Relaxed structures from a DFT study of one added water molecule (whole or as two hydroxyls) in amorphous In-Ga oxide (In:Ga = 2:1)

They can include metastable forms and reference structures, such as a clean host or a free molecule. Learned potentials proposed many of the starting structures, and made any amorphous part.

A periodic cell (Ga24H2In48O109), relaxed in r2SCAN:
183
Lattice="13.2072 0 0 0 13.2072 0 0 0 13.2072" pbc="T T T"
O 12.911 0.83 0.048
O 4.328 12.013 -0.001
Ga 12.589 7.647 0.069
Ga 1.512 0.377 0.277
O 4.804 7.672 0.287
O 0.691 8.949 0.349
O 12.928 3.78 0.436
O 9.756 11.418 0.356
In 1.627 5.082 0.513
In 5.436 5.669 0.459
O 3.763 4.197 0.689
Ga 11.372 4.709 0.844
In 11.245 12.85 0.93
O 6.489 9.89 0.959
O 9.944 1.239 1.075
In 7.843 11.469 1.162
In 7.143 2.789 1.444
O 12.029 6.378 1.43
Ga 3.517 11.245 1.383
O 1.776 12.02 1.448
O 2.248 6.864 1.482
In 0.148 10.558 1.641
O 5.306 1.756 1.734
O 6.809 4.801 1.719
O 8.75 7.415 1.823
O 3.492 9.466 1.831
O 1.768 1.412 1.941
In 3.414 2.916 2.312
In 5.491 8.793 2.303
In 13.148 2.684 2.4
O 1.488 4.118 2.422
O 11.182 3.841 2.509
O 11.954 11.703 2.528
O 7.245 12.801 2.675
O 8.83 10.531 2.842
Ga 9.275 8.826 2.9
O 3.976 12.131 3.021
Ga 2.356 0.049 3.145
O 11.963 1.171 3.062
In 10.016 1.91 3.112
In 7.719 6.106 3.113
Ga 11.507 6.695 3.118
O 5.699 6.908 3.063
O 8.125 2.699 3.23
In 2.368 8.228 3.184
O 0.629 9.291 3.182
O 11.041 8.46 3.32
In 5.587 0.544 3.469
O 3.554 1.359 3.901
O 3.722 4.156 4.014
O 6.144 9.861 4.009
O 10.045 5.907 4.12
In 1.474 5.189 4.217
O 12.755 6.147 4.331
In 8.173 11.84 4.319
O 8.375 8.038 4.437
O 1.085 12.739 4.358
In 12.057 12.725 4.379
O 9.752 0.035 4.474
O 2.875 6.74 4.541
O 0.058 3.414 4.717
In 4.827 5.887 4.676
In 12.513 9.206 4.731
O 3.279 9.483 4.704
O 7.019 5.194 4.917
In 4.659 11.06 4.913
O 5.975 2.046 5.006
In 11.386 4.365 4.955
O 6.317 12.595 5.224
O 9.97 2.845 5.269
In 7.805 3.15 5.288
Ga 9.792 7.276 5.396
O 11.629 10.914 5.371
Ga 6.988 9.048 5.45
In 4.017 2.759 5.584
O 0.814 8.284 5.917
O 8.297 10.356 5.966
O 11.207 8.17 6.118
In 1.833 0.107 6.168
O 6.231 7.518 6.216
Ga 2.524 8.88 6.231
O 3.724 12.517 6.165
O 12.035 0.458 6.301
O 2.138 2.144 6.323
O 1.276 5.14 6.381
Ga 6.212 0.787 6.54
In 9.958 0.787 6.454
Ga 0.767 3.321 6.473
O 4.448 4.781 6.521
Ga 7.268 5.955 6.729
O 5.554 10.187 6.771
O 7.961 1.454 6.861
O 8.987 6.557 6.858
O 11.622 5.273 6.962
In 12.921 6.934 7.019
In 10.505 10.325 7
O 7.542 4.059 7.256
O 2.194 10.35 7.348
O 4.956 2.033 7.411
O 3.552 7.854 7.474
In 2.826 5.78 7.613
O 12.694 2.877 7.704
O 9.499 12.099 7.684
In 7.453 11.251 7.799
In 4.09 11.425 7.914
O 5.999 12.77 8.031
O 1.018 12.896 8.003
O 12.386 10.122 8.126
In 5.572 8.349 8.248
In 12.491 0.905 8.336
In 5.544 4.122 8.268
Ga 0.701 11.103 8.296
O 10.304 1.511 8.481
Ga 11.813 4.261 8.525
O 6.552 6.162 8.474
O 1.944 3.801 8.624
In 9.937 6.761 8.65
O 1.323 7.032 8.582
O 10.025 8.968 8.558
In 8.534 2.717 8.714
O 7.311 9.372 8.69
O 11.933 7.199 8.984
H 2.616 3.34 9.213
H 1.199 4.061 9.215
O 4.049 5.331 9.19
In 5.039 1.083 9.339
O 10.137 4.526 9.284
In 2.478 8.756 9.28
O 4.247 9.884 9.344
O 6.468 2.694 9.528
Ga 11.727 9.131 9.582
O 3.467 12.685 9.564
O 12.018 12.623 9.72
O 1.437 10.458 9.832
In 9.898 12.964 9.817
O 12.944 4.644 9.956
O 8.244 11.71 10.06
O 3.564 2.428 10.195
In 8.713 9.478 10.195
O 0.23 1.601 10.442
In 0.358 6.646 10.42
In 7.106 6.191 10.536
O 9.013 7.106 10.471
O 5.505 7.636 10.472
In 2.224 0.838 10.595
O 8.576 1.554 10.655
Ga 4.117 6.381 10.674
O 10.659 10.223 10.74
O 8.029 4.332 10.789
O 2.603 7.375 11.036
O 12.934 8.631 10.951
O 5.563 13.187 11.001
In 4.131 11.235 11.132
Ga 9.836 4.43 11.209
O 6.079 10.521 11.337
Ga 12.564 0.122 11.431
Ga 7.163 2.716 11.351
Ga 7.03 12.114 11.369
In 13.11 3.31 11.616
O 4.848 5.067 11.705
O 1.15 12.562 11.727
O 10.693 0.208 11.809
O 10.902 3.036 11.752
In 0.743 10.375 11.763
O 1.955 3.998 11.915
Ga 3.776 3.385 11.957
O 8.444 9.192 12.232
O 2.795 10.052 12.22
O 5.556 2.6 12.304
Ga 9.703 1.684 12.443
O 0.257 6.263 12.446
In 6.323 8.751 12.377
O 2.96 1.26 12.621
O 7.149 6.682 12.606
Ga 10.663 10.211 12.574
O 10.224 5.437 12.744
O 8.216 2.75 12.934
In 9.169 7.303 12.917
In 5.174 0.662 13.035
O 12.345 11.119 12.951
O 7.225 12.931 12.993
In 2.772 8.217 13.17
O 10.953 8.467 13.185

A periodic cell (Ga24H2In48O109), relaxed in HSE06:
183
Lattice="13.2072 0 0 0 13.2072 0 0 0 13.2072" pbc="T T T"
O 4.332 12 0.018
O 12.896 0.799 0.077
Ga 12.598 7.643 0.063
Ga 1.491 0.351 0.291
O 4.81 7.669 0.276
O 12.938 3.785 0.419
In 5.435 5.671 0.428
O 0.688 8.95 0.354
O 9.743 11.381 0.363
In 1.639 5.083 0.517
O 3.775 4.189 0.696
Ga 11.381 4.714 0.825
In 11.222 12.815 0.905
O 6.536 9.834 0.973
O 9.975 1.232 1.101
In 7.834 11.45 1.172
O 12.034 6.376 1.421
Ga 3.509 11.25 1.404
In 7.126 2.809 1.455
O 2.248 6.875 1.451
O 1.767 12.004 1.455
In 0.137 10.551 1.648
O 5.315 1.746 1.727
O 6.791 4.819 1.709
O 8.758 7.403 1.831
O 3.504 9.464 1.835
O 1.762 1.401 1.95
In 3.406 2.898 2.298
In 5.487 8.8 2.313
In 13.139 2.68 2.371
O 1.482 4.108 2.419
O 11.193 3.84 2.478
O 11.976 11.742 2.52
O 7.21 12.763 2.68
Ga 9.291 8.819 2.902
O 8.815 10.515 2.856
O 3.958 12.124 3.042
O 11.972 1.222 3.143
In 10.025 1.924 3.118
In 7.7 6.119 3.107
Ga 11.515 6.682 3.11
O 5.705 6.932 3.097
Ga 2.348 0.05 3.162
O 8.129 2.704 3.218
In 2.36 8.231 3.173
O 0.628 9.296 3.191
O 11.053 8.449 3.316
In 5.575 0.536 3.468
O 3.56 1.354 3.891
O 3.734 4.117 3.995
O 6.123 9.844 4.03
O 10.072 5.895 4.123
In 1.447 5.178 4.214
O 12.764 6.147 4.319
In 8.164 11.847 4.313
O 8.407 8.029 4.441
In 12.053 12.73 4.383
O 1.084 12.76 4.384
O 9.731 0.037 4.471
O 2.869 6.706 4.469
In 4.802 5.834 4.622
In 12.513 9.193 4.738
O 3.276 9.473 4.708
O 0.064 3.443 4.75
O 7.015 5.214 4.911
In 4.656 11.049 4.941
O 5.973 2.046 4.998
In 11.394 4.361 4.969
O 6.301 12.6 5.221
O 9.959 2.862 5.253
In 7.799 3.156 5.271
Ga 9.818 7.254 5.398
Ga 7.036 9.041 5.426
O 11.628 10.903 5.362
In 4.02 2.752 5.577
O 0.819 8.287 5.928
O 8.278 10.38 5.956
O 11.229 8.15 6.112
In 1.849 0.119 6.179
Ga 2.523 8.894 6.241
O 3.714 12.506 6.182
O 11.982 0.439 6.304
O 2.144 2.15 6.313
O 6.304 7.574 6.284
In 9.926 0.784 6.441
O 1.308 5.15 6.386
Ga 6.203 0.792 6.536
Ga 0.784 3.339 6.498
O 4.452 4.79 6.494
Ga 7.282 5.967 6.73
O 7.948 1.459 6.842
O 5.52 10.228 6.81
O 9.018 6.524 6.856
O 11.666 5.261 6.964
In 12.938 6.934 7.022
In 10.518 10.368 7.012
O 7.546 4.05 7.23
O 4.952 2.039 7.409
O 2.202 10.355 7.357
O 3.558 7.865 7.477
In 2.847 5.8 7.607
O 12.713 2.868 7.726
O 9.47 12.107 7.681
In 7.44 11.267 7.786
In 4.086 11.44 7.938
O 6 12.791 8.038
O 0.985 12.89 7.98
O 12.376 10.159 8.137
In 5.552 4.127 8.24
In 5.58 8.397 8.241
In 12.461 0.896 8.307
Ga 0.715 11.097 8.289
O 10.274 1.532 8.45
Ga 11.821 4.258 8.531
O 6.564 6.116 8.471
O 10.032 8.985 8.536
O 1.948 3.799 8.624
In 9.956 6.778 8.64
O 1.336 7.037 8.589
In 8.509 2.712 8.684
O 7.304 9.421 8.712
O 11.944 7.215 8.969
H 2.608 3.327 9.206
H 1.206 4.062 9.21
O 4.054 5.318 9.172
In 5.035 1.094 9.35
O 10.154 4.543 9.292
In 2.487 8.757 9.294
O 4.235 9.893 9.36
O 6.461 2.708 9.518
Ga 11.735 9.136 9.575
O 3.459 12.683 9.589
O 11.96 12.693 9.728
O 1.412 10.433 9.829
In 9.859 13.032 9.831
O 12.957 4.657 9.954
O 8.259 11.726 10.088
O 3.55 2.407 10.208
In 8.731 9.491 10.18
In 0.359 6.659 10.413
O 9.017 7.115 10.434
O 5.527 7.625 10.44
O 0.243 1.615 10.481
In 7.134 6.201 10.509
In 2.22 0.828 10.631
O 8.585 1.587 10.626
Ga 4.137 6.382 10.645
O 10.666 10.194 10.745
O 8.029 4.341 10.817
O 12.934 8.626 10.949
O 2.633 7.381 11.025
O 5.566 13.181 10.998
Ga 9.839 4.43 11.199
In 4.129 11.228 11.15
Ga 7.166 2.718 11.343
Ga 12.547 0.158 11.434
O 6.062 10.51 11.364
Ga 7.02 12.095 11.375
In 13.132 3.338 11.607
O 4.83 5.07 11.7
O 1.105 12.551 11.72
O 10.675 0.224 11.835
O 10.906 3.052 11.776
In 0.73 10.373 11.764
Ga 3.787 3.397 11.946
O 1.969 3.991 11.938
O 8.448 9.164 12.203
O 2.777 10.05 12.21
O 5.546 2.581 12.281
O 0.269 6.266 12.432
In 6.338 8.738 12.378
Ga 9.724 1.708 12.485
O 2.943 1.208 12.638
O 7.153 6.68 12.582
Ga 10.657 10.182 12.574
O 10.219 5.439 12.736
O 8.19 2.698 12.947
In 9.165 7.294 12.922
In 5.176 0.649 13.031
O 12.332 11.084 12.967
O 7.202 12.893 13.004
In 2.781 8.223 13.156
O 10.951 8.442 13.176

A periodic cell (Ga24H2In48O109), relaxed in r2SCAN:
183
Lattice="13.2072 0 0 0 13.2072 0 0 0 13.2072" pbc="T T T"
O 12.906 0.862 0.033
Ga 12.589 7.671 0.121
Ga 1.516 0.434 0.262
O 4.811 7.711 0.304
O 12.957 3.804 0.446
O 0.686 8.982 0.365
O 9.758 11.446 0.358
In 1.608 5.117 0.544
In 5.461 5.721 0.511
O 3.767 4.226 0.74
Ga 11.38 4.71 0.834
In 11.242 12.884 0.929
O 6.47 9.931 0.959
O 9.947 1.277 1.088
In 7.848 11.486 1.164
O 12.022 6.383 1.446
Ga 3.512 11.264 1.354
O 1.779 12.065 1.44
In 7.176 2.798 1.493
O 2.245 6.895 1.488
In 0.156 10.6 1.647
O 5.327 1.781 1.717
O 6.848 4.814 1.722
O 8.755 7.422 1.834
O 3.487 9.495 1.837
O 1.784 1.448 1.928
In 3.422 2.944 2.349
In 5.487 8.807 2.299
In 13.167 2.737 2.477
O 11.202 3.862 2.507
O 1.5 4.157 2.458
O 11.95 11.739 2.522
O 7.271 12.836 2.67
O 8.829 10.539 2.842
Ga 9.274 8.835 2.912
O 5.702 6.907 3.042
O 3.986 12.143 3
Ga 2.363 0.066 3.128
O 11.993 1.202 3.093
In 10.054 1.951 3.133
In 7.733 6.112 3.138
Ga 11.472 6.655 3.135
In 2.363 8.256 3.19
O 0.629 9.328 3.186
O 8.17 2.747 3.26
O 11.027 8.435 3.339
In 5.59 0.549 3.452
O 3.576 1.368 3.883
O 3.764 4.179 4.029
O 6.138 9.869 4.003
O 10.034 5.884 4.165
In 1.454 5.217 4.263
In 8.189 11.859 4.317
O 1.097 12.756 4.348
O 12.735 6.177 4.357
O 8.371 8.044 4.443
In 12.067 12.731 4.384
O 9.765 0.056 4.476
O 2.879 6.761 4.527
In 4.83 5.928 4.698
In 12.509 9.189 4.727
O 3.28 9.495 4.717
O 0.114 3.467 4.82
O 7.017 5.204 4.935
In 4.654 11.074 4.899
O 6 2.055 4.992
In 11.437 4.373 5.073
O 6.318 12.599 5.206
O 9.997 2.857 5.306
In 7.827 3.17 5.311
O 11.62 10.908 5.344
Ga 9.797 7.29 5.406
Ga 6.979 9.063 5.449
In 4.046 2.776 5.582
O 0.815 8.316 5.932
O 8.294 10.367 5.957
O 11.208 8.184 6.138
In 1.829 0.142 6.161
O 2.158 2.164 6.248
O 6.211 7.524 6.199
Ga 2.53 8.883 6.245
O 3.716 12.523 6.158
O 12.042 0.418 6.323
O 1.24 5.288 6.396
Ga 6.231 0.792 6.514
In 9.971 0.795 6.459
O 4.444 4.802 6.543
Ga 0.898 3.42 6.679
Ga 7.266 5.978 6.733
O 5.557 10.188 6.764
O 7.971 1.466 6.863
O 8.968 6.609 6.874
O 11.584 5.333 7.04
In 12.945 6.959 7.048
In 10.528 10.339 6.996
O 7.559 4.081 7.274
O 4.981 2.033 7.399
O 2.2 10.36 7.363
O 3.551 7.858 7.496
O 12.632 2.9 7.68
In 2.817 5.767 7.679
O 9.507 12.102 7.683
In 7.469 11.246 7.796
In 4.095 11.426 7.898
O 6.016 12.765 8.005
O 1.05 12.941 8.029
O 12.406 10.161 8.137
In 5.567 8.36 8.248
In 12.491 0.93 8.338
In 5.553 4.154 8.267
Ga 0.721 11.139 8.313
O 1.944 3.776 8.405
O 10.304 1.505 8.492
O 6.537 6.185 8.475
Ga 11.807 4.271 8.57
In 9.962 6.777 8.643
O 1.332 7.065 8.631
O 10.038 8.996 8.56
In 8.545 2.729 8.72
O 7.311 9.374 8.695
O 11.943 7.239 9.012
H 1.293 4.035 9.083
In 5.086 1.066 9.297
O 10.115 4.52 9.307
O 4.048 5.308 9.254
In 2.475 8.781 9.297
O 4.252 9.905 9.35
H 3.007 3.017 9.425
O 6.453 2.716 9.523
Ga 11.737 9.165 9.587
O 3.498 12.714 9.554
O 12.031 12.642 9.729
In 9.906 12.964 9.813
O 1.479 10.518 9.852
O 12.916 4.673 10.002
O 3.506 2.449 10.093
O 8.246 11.721 10.056
In 8.725 9.483 10.195
O 0.228 1.625 10.439
In 0.349 6.672 10.448
In 2.187 0.8 10.548
In 7.114 6.227 10.539
O 9.023 7.127 10.463
O 5.509 7.655 10.482
O 8.565 1.59 10.649
Ga 4.122 6.402 10.709
O 10.662 10.248 10.746
O 8.008 4.364 10.829
O 12.961 8.68 10.942
O 5.585 0.018 10.987
O 2.619 7.414 11.066
In 4.126 11.248 11.128
Ga 9.826 4.448 11.224
Ga 7.137 2.743 11.344
O 6.072 10.547 11.341
Ga 12.552 0.142 11.439
Ga 7.036 12.13 11.364
In 13.125 3.326 11.629
O 1.149 12.582 11.737
O 10.676 0.231 11.807
O 10.891 3.062 11.799
O 4.838 5.111 11.776
In 0.747 10.4 11.774
O 1.973 4.051 11.929
Ga 3.76 3.452 12.085
O 5.486 2.607 12.229
O 8.449 9.217 12.236
O 2.799 10.094 12.262
Ga 9.685 1.702 12.449
In 6.328 8.779 12.382
O 2.94 1.331 12.546
O 0.258 6.305 12.472
O 7.155 6.72 12.615
Ga 10.669 10.238 12.58
O 10.222 5.46 12.753
O 8.158 2.716 12.938
In 9.174 7.327 12.931
In 5.197 0.691 13.026
O 12.345 11.156 12.951
O 7.224 12.941 12.989
In 2.771 8.24 13.178
O 10.958 8.494 13.194
O 4.294 12.077 13.182

A periodic cell (Ga24H2In48O109), relaxed in HSE06:
183
Lattice="13.2072 0 0 0 13.2072 0 0 0 13.2072" pbc="T T T"
O 12.894 0.835 0.073
Ga 12.598 7.667 0.112
Ga 1.498 0.401 0.274
O 4.82 7.714 0.299
O 12.97 3.816 0.414
O 0.685 8.982 0.37
O 9.742 11.408 0.362
In 5.472 5.734 0.487
In 1.62 5.123 0.551
O 3.782 4.219 0.756
Ga 11.384 4.717 0.798
In 11.216 12.842 0.904
O 6.524 9.871 0.973
O 9.974 1.262 1.118
In 7.838 11.468 1.174
O 12.026 6.378 1.433
Ga 3.505 11.268 1.378
O 1.77 12.046 1.448
In 7.153 2.818 1.502
O 2.247 6.907 1.457
O 5.332 1.768 1.711
O 6.837 4.833 1.715
In 0.144 10.591 1.655
O 8.764 7.412 1.842
O 3.498 9.492 1.84
O 1.778 1.432 1.932
In 3.406 2.924 2.341
In 5.482 8.811 2.305
In 13.148 2.714 2.386
O 11.205 3.848 2.447
O 1.48 4.136 2.454
O 11.976 11.78 2.516
O 7.231 12.794 2.675
Ga 9.291 8.829 2.912
O 8.82 10.526 2.855
O 3.966 12.135 3.023
Ga 2.353 0.064 3.145
In 10.06 1.967 3.138
In 7.717 6.129 3.136
Ga 11.481 6.641 3.123
O 5.707 6.927 3.072
O 12.001 1.259 3.181
O 8.166 2.742 3.248
In 2.355 8.256 3.181
O 0.625 9.326 3.192
O 11.038 8.42 3.338
In 5.577 0.541 3.453
O 3.575 1.361 3.876
O 3.774 4.138 4.014
O 6.116 9.851 4.019
O 10.06 5.869 4.163
In 1.421 5.197 4.263
O 12.74 6.169 4.342
In 8.179 11.865 4.31
O 8.401 8.034 4.443
In 12.065 12.739 4.388
O 1.096 12.773 4.377
O 9.743 0.057 4.471
O 2.868 6.72 4.452
In 4.802 5.875 4.648
In 12.51 9.177 4.736
O 3.279 9.478 4.721
O 0.117 3.496 4.878
O 7.011 5.222 4.928
In 4.65 11.059 4.927
O 5.992 2.054 4.984
In 11.442 4.367 5.093
O 6.303 12.604 5.204
O 9.982 2.877 5.288
In 7.815 3.175 5.292
O 11.623 10.898 5.336
Ga 9.826 7.269 5.401
Ga 7.023 9.055 5.421
In 4.046 2.768 5.58
O 0.82 8.322 5.945
O 8.274 10.389 5.942
O 11.231 8.162 6.131
In 1.851 0.156 6.172
O 3.709 12.51 6.177
O 11.984 0.403 6.324
O 2.167 2.171 6.258
O 6.277 7.576 6.256
Ga 2.534 8.892 6.257
In 9.934 0.792 6.444
O 1.268 5.31 6.404
Ga 6.221 0.796 6.51
O 4.447 4.81 6.522
Ga 0.909 3.435 6.699
Ga 7.279 5.991 6.73
O 7.956 1.475 6.841
O 5.525 10.225 6.798
O 9.001 6.572 6.864
O 11.62 5.32 7.047
In 12.968 6.95 7.048
In 10.543 10.386 7.007
O 7.557 4.075 7.249
O 4.979 2.037 7.398
O 2.214 10.361 7.372
O 3.56 7.864 7.501
O 12.661 2.888 7.724
In 2.835 5.777 7.683
O 9.474 12.111 7.674
In 7.456 11.258 7.776
In 4.094 11.436 7.923
O 6.018 12.783 8.012
O 1.015 12.93 8.001
O 12.396 10.201 8.147
In 5.561 4.16 8.244
In 5.578 8.396 8.237
In 12.461 0.915 8.306
Ga 0.74 11.127 8.301
O 1.953 3.797 8.406
O 10.271 1.527 8.457
O 6.552 6.156 8.47
O 10.045 9.017 8.532
Ga 11.809 4.263 8.579
In 9.982 6.8 8.623
O 1.347 7.072 8.645
In 8.523 2.733 8.69
O 7.303 9.421 8.714
O 11.953 7.258 8.992
H 1.301 4.053 9.076
O 4.066 5.305 9.243
In 5.084 1.073 9.303
O 10.123 4.526 9.312
In 2.49 8.78 9.313
H 3.006 2.991 9.427
O 4.245 9.912 9.366
O 6.449 2.729 9.514
Ga 11.745 9.172 9.577
O 3.492 12.708 9.582
O 11.967 12.718 9.74
O 1.455 10.49 9.849
In 9.861 13.044 9.829
O 12.922 4.691 10.001
O 3.492 2.421 10.091
O 8.264 11.739 10.084
In 8.742 9.498 10.175
In 0.343 6.689 10.44
O 9.028 7.14 10.415
O 0.243 1.639 10.483
In 7.146 6.241 10.512
O 5.536 7.647 10.46
In 2.187 0.789 10.588
O 8.578 1.627 10.619
Ga 4.147 6.407 10.689
O 10.669 10.219 10.748
O 8.003 4.376 10.861
O 12.956 8.677 10.943
O 5.592 0.018 10.984
O 2.654 7.422 11.062
In 4.126 11.238 11.146
Ga 9.824 4.446 11.213
Ga 7.14 2.745 11.336
Ga 12.533 0.185 11.445
O 6.059 10.54 11.368
Ga 7.028 12.114 11.369
In 13.158 3.36 11.61
O 1.097 12.572 11.73
O 10.659 0.252 11.838
O 10.892 3.084 11.836
O 4.826 5.122 11.784
In 0.731 10.398 11.774
O 1.996 4.044 11.955
Ga 3.783 3.479 12.102
O 5.475 2.59 12.211
O 8.458 9.191 12.202
O 2.779 10.094 12.25
In 6.347 8.77 12.38
Ga 9.705 1.729 12.5
O 0.272 6.309 12.457
O 2.924 1.275 12.564
O 7.164 6.721 12.593
Ga 10.661 10.208 12.577
O 10.219 5.474 12.732
In 9.172 7.324 12.938
In 5.199 0.676 13.023
O 8.13 2.664 12.951
O 12.33 11.119 12.97
O 7.2 12.905 13.001
In 2.781 8.249 13.165
O 10.957 8.471 13.191
O 4.302 12.06 13.202
